Relaxed point defects in Nb4ZnC3 (P63/mmc)

Each is one defect in a periodic cell, named by the atoms that it adds and removes. Nearby atoms may have rearranged, and its site needn't be the most stable one. Unless it was free, the lattice is the bulk crystal's, which may come from another functional.

One interstitial He atom (C42HeNb56Zn14), relaxed in r2SCAN with the lattice free:
113
Lattice="7.8677 -2.7255 0.0001 1.5736 -8.1763 0.0001 -0.0003 0.0001 -24.1271" pbc="T T T"
Nb 1.564 -6.355 -22.857
Nb 7.851 -6.357 -22.857
Nb 3.133 -3.624 -22.857
Nb 6.281 -3.628 -22.852
Nb 6.277 -9.08 -22.849
Nb 4.71 -6.357 -22.849
Nb 1.561 -0.899 -22.849
C 7.85 -9.994 -21.553
C 1.56 -4.537 -21.561
C 4.715 -4.538 -21.553
C 7.851 -4.53 -21.554
C 3.147 -7.27 -21.539
C 6.267 -7.27 -21.538
C 3.133 -1.795 -21.539
Nb 9.425 -10.889 -20.368
Nb 4.707 -8.17 -20.37
Nb 7.86 -8.171 -20.391
Nb 3.131 -5.44 -20.391
Nb 6.289 -5.446 -20.368
Nb 1.557 -2.725 -20.391
Nb 4.703 -2.726 -20.369
Zn 6.926 -9.395 -18.122
He 4.703 -8.169 -18.121
Zn 7.792 -6.526 -18.122
Zn 1.739 -6.323 -18.122
Zn 4.658 -5.635 -18.122
Zn 6.281 -3.627 -18.122
Zn 3.018 -3.487 -18.122
Zn 0.961 -1.306 -18.122
Nb 9.426 -10.89 -15.875
Nb 4.708 -8.172 -15.874
Nb 7.861 -8.172 -15.853
Nb 3.132 -5.441 -15.853
Nb 6.29 -5.447 -15.876
Nb 1.558 -2.726 -15.853
Nb 4.704 -2.727 -15.876
C 7.851 -9.995 -14.691
C 3.149 -7.271 -14.705
C 6.268 -7.271 -14.706
C 1.561 -4.537 -14.684
C 4.716 -4.538 -14.691
C 7.852 -4.531 -14.69
C 3.135 -1.796 -14.705
Nb 6.278 -9.081 -13.395
Nb 1.566 -6.356 -13.387
Nb 4.711 -6.358 -13.395
Nb 7.852 -6.358 -13.387
Nb 3.134 -3.625 -13.387
Nb 6.282 -3.629 -13.392
Nb 1.562 -0.9 -13.395
C 4.708 -8.171 -12.058
C 7.857 -8.174 -12.06
C 3.136 -5.444 -12.06
C 6.281 -5.446 -12.059
C 1.559 -2.72 -12.06
C 4.709 -2.72 -12.059
C 7.856 -2.722 -12.059
Nb 7.856 -9.989 -10.719
Nb 3.135 -7.263 -10.718
Nb 6.281 -7.263 -10.719
Nb 1.561 -4.537 -10.716
Nb 4.708 -4.537 -10.719
Nb 7.855 -4.538 -10.719
Nb 3.135 -1.812 -10.719
C 6.281 -9.08 -9.411
C 1.561 -6.354 -9.411
C 4.709 -6.355 -9.411
C 7.855 -6.355 -9.411
C 3.135 -3.629 -9.411
C 6.282 -3.629 -9.411
C 1.561 -0.903 -9.411
Nb 9.429 -10.896 -8.253
Nb 4.708 -8.171 -8.253
Nb 7.855 -8.172 -8.253
Nb 3.135 -5.446 -8.253
Nb 6.282 -5.446 -8.253
Nb 1.561 -2.72 -8.253
Nb 4.708 -2.721 -8.253
Zn 7.854 -9.988 -6.058
Zn 3.135 -7.262 -6.059
Zn 6.282 -7.263 -6.058
Zn 1.561 -4.537 -6.059
Zn 4.708 -4.538 -6.059
Zn 7.855 -4.537 -6.058
Zn 3.133 -1.812 -6.059
Nb 9.428 -10.896 -3.864
Nb 4.707 -8.171 -3.864
Nb 7.855 -8.171 -3.864
Nb 3.134 -5.445 -3.864
Nb 6.281 -5.446 -3.864
Nb 1.56 -2.72 -3.864
Nb 4.707 -2.72 -3.864
C 6.281 -9.079 -2.706
C 1.561 -6.354 -2.707
C 4.708 -6.354 -2.706
C 7.854 -6.354 -2.706
C 3.134 -3.628 -2.706
C 6.281 -3.628 -2.706
C 1.56 -0.903 -2.706
Nb 7.855 -9.988 -1.398
Nb 3.134 -7.262 -1.399
Nb 6.281 -7.263 -1.398
Nb 1.56 -4.537 -1.401
Nb 4.707 -4.537 -1.398
Nb 7.854 -4.537 -1.398
Nb 3.134 -1.811 -1.398
C 4.707 -8.171 -0.059
C 7.856 -8.173 -0.057
C 3.135 -5.443 -0.057
C 6.28 -5.445 -0.058
C 1.558 -2.72 -0.057
C 4.708 -2.719 -0.058
C 7.855 -2.721 -0.058
